Relaxed surfaces of Ba4Sr2V3Ti2O16 (I4/mmm)

Miller indices refer to the conventional cell with roughly a = 3.9 Å, c = 44.1 Å. A slab's termination, or an adsorbate's site, needn't be the most stable one. Unless it was free, the lattice is the bulk crystal's, which may come from another functional.

A (001) slab (4 Ba, 16 O, 2 Sr, 2 Ti and 3 V atoms, net moment 1.2 μB), relaxed in RPBE:
27
Lattice="3.9901 0 0 0 3.9901 0 0 0 35.9802" pbc="T T F"
O 0 0 7.902
Sr 1.995 1.995 8.134
Ti 0 0 9.808
O 1.995 0 9.838
O 0 1.995 9.838
O 0 0 11.983
Ba 1.995 1.995 11.994
V 0 0 13.969
O 1.995 0 13.976
O 0 1.995 13.976
O 0 0 16.003
Ba 1.995 1.995 15.99
V 0 0 17.99
O 1.995 0 17.99
O 0 1.995 17.99
O 0 0 19.977
Ba 1.995 1.995 19.99
V 0 0 22.012
O 1.995 0 22.004
O 0 1.995 22.004
O 0 0 23.997
Ba 1.995 1.995 23.986
O 1.995 0 26.142
O 0 1.995 26.142
Ti 0 0 26.173
Sr 1.995 1.995 27.847
O 0 0 28.078

A (001) slab with H added as an adsorbate (8 Ba, 1 H, 32 O, 4 Sr, 4 Ti and 6 V atoms, net moment 3 μB), relaxed in RPBE with the first 44 atoms held:
55
Lattice="3.9901 3.9901 0 -3.9901 3.9901 0 0 0 35.9802" pbc="T T F"
O 0 0 6.652
O 0 3.99 6.652
Sr -1.995 1.995 6.884
Sr 1.995 1.995 6.884
Ti 0 0 8.558
O 0 1.995 8.588
O -1.995 3.99 8.588
Ti 0 3.99 8.558
O 1.995 3.99 8.588
O 0 5.985 8.588
O 0 0 10.733
Ba -1.995 1.995 10.744
Ba 1.995 1.995 10.744
O 0 3.99 10.733
V 0 0 12.719
O 0 1.995 12.726
O -1.995 3.99 12.726
V 0 3.99 12.719
O 1.995 3.99 12.726
O 0 5.985 12.726
Ba -1.995 1.995 14.74
Ba 1.995 1.995 14.74
O 0 0 14.753
O 0 3.99 14.753
V 0 0 16.74
O 0 1.995 16.74
O -1.995 3.99 16.74
V 0 3.99 16.74
O 1.995 3.99 16.74
O 0 5.985 16.74
O 0 0 18.727
Ba -1.995 1.995 18.74
Ba 1.995 1.995 18.74
O 0 3.99 18.727
V 0 0 20.762
O 0 1.995 20.754
O -1.995 3.99 20.754
V 0 3.99 20.762
O 1.995 3.99 20.754
O 0 5.985 20.754
O 0 0 22.747
Ba -1.995 1.995 22.736
Ba 1.995 1.995 22.736
O 0 3.99 22.747
Ti 0 0 24.588
Ti 0 3.989 24.931
O 0 6.036 24.95
O 0 1.944 24.951
O -2.046 3.99 24.95
O 2.046 3.99 24.95
Sr -1.992 5.986 26.614
Sr 1.992 5.986 26.614
O 0 3.991 26.815
O 0 7.967 27.518
H 0 7.972 28.491

A (001) slab (8 Ba, 32 O, 4 Sr, 4 Ti and 6 V atoms, net moment 2.5 μB), relaxed in RPBE with the first 44 atoms held:
54
Lattice="3.9901 3.9901 0 -3.9901 3.9901 0 0 0 35.9802" pbc="T T F"
O 0 0 6.652
O 0 3.99 6.652
Sr -1.995 1.995 6.884
Sr 1.995 1.995 6.884
Ti 0 0 8.558
O 0 1.995 8.588
O -1.995 3.99 8.588
Ti 0 3.99 8.558
O 1.995 3.99 8.588
O 0 5.985 8.588
O 0 0 10.733
Ba -1.995 1.995 10.744
Ba 1.995 1.995 10.744
O 0 3.99 10.733
V 0 0 12.719
O 0 1.995 12.726
O -1.995 3.99 12.726
V 0 3.99 12.719
O 1.995 3.99 12.726
O 0 5.985 12.726
Ba -1.995 1.995 14.74
Ba 1.995 1.995 14.74
O 0 0 14.753
O 0 3.99 14.753
V 0 0 16.74
O 0 1.995 16.74
O -1.995 3.99 16.74
V 0 3.99 16.74
O 1.995 3.99 16.74
O 0 5.985 16.74
O 0 0 18.727
Ba -1.995 1.995 18.74
Ba 1.995 1.995 18.74
O 0 3.99 18.727
V 0 0 20.762
O 0 1.995 20.754
O -1.995 3.99 20.754
V 0 3.99 20.762
O 1.995 3.99 20.754
O 0 5.985 20.754
O 0 0 22.747
Ba -1.995 1.995 22.736
Ba 1.995 1.995 22.736
O 0 3.99 22.747
Ti 0 0.01 24.919
O 0 2.002 24.89
O -1.995 3.999 24.887
Ti 0 4 24.919
O 1.995 3.999 24.887
O 0 5.992 24.884
Sr -1.999 2.006 26.593
Sr 1.999 2.006 26.593
O 0 0.007 26.825
O 0 4.013 26.824

A (001) slab with OH added as an adsorbate (8 Ba, 1 H, 33 O, 4 Sr, 4 Ti and 6 V atoms, net moment 0.2 μB), relaxed in RPBE with the first 44 atoms held:
56
Lattice="3.9901 3.9901 0 -3.9901 3.9901 0 0 0 35.9802" pbc="T T F"
O 0 0 6.652
O 0 3.99 6.652
Sr -1.995 1.995 6.884
Sr 1.995 1.995 6.884
Ti 0 0 8.558
O 0 1.995 8.588
O -1.995 3.99 8.588
Ti 0 3.99 8.558
O 1.995 3.99 8.588
O 0 5.985 8.588
O 0 0 10.733
Ba -1.995 1.995 10.744
Ba 1.995 1.995 10.744
O 0 3.99 10.733
V 0 0 12.719
O 0 1.995 12.726
O -1.995 3.99 12.726
V 0 3.99 12.719
O 1.995 3.99 12.726
O 0 5.985 12.726
Ba -1.995 1.995 14.74
Ba 1.995 1.995 14.74
O 0 0 14.753
O 0 3.99 14.753
V 0 0 16.74
O 0 1.995 16.74
O -1.995 3.99 16.74
V 0 3.99 16.74
O 1.995 3.99 16.74
O 0 5.985 16.74
O 0 0 18.727
Ba -1.995 1.995 18.74
Ba 1.995 1.995 18.74
O 0 3.99 18.727
V 0 0 20.762
O 0 1.995 20.754
O -1.995 3.99 20.754
V 0 3.99 20.762
O 1.995 3.99 20.754
O 0 5.985 20.754
O 0 0 22.747
Ba -1.995 1.995 22.736
Ba 1.995 1.995 22.736
O 0 3.99 22.747
O -0.02 5.976 24.671
O -2 3.956 24.932
O 1.985 3.979 24.94
O 0.003 1.962 25.139
Ti 0.02 4.105 25.127
Ti 0.024 7.93 25.139
O -0.005 4.34 26.889
O 0.007 7.634 26.898
Sr -1.837 2.034 27.008
Sr 1.883 2.037 26.998
O 0.025 2.055 28.656
H 0.027 1.393 29.365

A (001) slab with OH added as an adsorbate (8 Ba, 1 H, 33 O, 4 Sr, 4 Ti and 6 V atoms, net moment 0.5 μB), relaxed in RPBE with the first 44 atoms held:
56
Lattice="3.9901 3.9901 0 -3.9901 3.9901 0 0 0 35.9802" pbc="T T F"
O 0 0 6.652
O 0 3.99 6.652
Sr -1.995 1.995 6.884
Sr 1.995 1.995 6.884
Ti 0 0 8.558
O 0 1.995 8.588
O -1.995 3.99 8.588
Ti 0 3.99 8.558
O 1.995 3.99 8.588
O 0 5.985 8.588
O 0 0 10.733
Ba -1.995 1.995 10.744
Ba 1.995 1.995 10.744
O 0 3.99 10.733
V 0 0 12.719
O 0 1.995 12.726
O -1.995 3.99 12.726
V 0 3.99 12.719
O 1.995 3.99 12.726
O 0 5.985 12.726
Ba -1.995 1.995 14.74
Ba 1.995 1.995 14.74
O 0 0 14.753
O 0 3.99 14.753
V 0 0 16.74
O 0 1.995 16.74
O -1.995 3.99 16.74
V 0 3.99 16.74
O 1.995 3.99 16.74
O 0 5.985 16.74
O 0 0 18.727
Ba -1.995 1.995 18.74
Ba 1.995 1.995 18.74
O 0 3.99 18.727
V 0 0 20.762
O 0 1.995 20.754
O -1.995 3.99 20.754
V 0 3.99 20.762
O 1.995 3.99 20.754
O 0 5.985 20.754
O 0 0 22.747
Ba -1.995 1.995 22.736
Ba 1.995 1.995 22.736
O 0 3.99 22.747
O -0.008 2.004 24.938
O -1.986 3.982 24.938
O 2.004 4.019 24.891
O 0.029 5.994 24.891
Ti -0.009 3.981 25.099
Ti 3.972 3.972 25.099
Sr 1.976 5.966 26.772
O 0.04 4.03 26.893
O 3.959 3.959 26.893
Sr 1.984 1.984 27.027
O 1.887 1.887 29.289
H 1.872 1.872 30.255
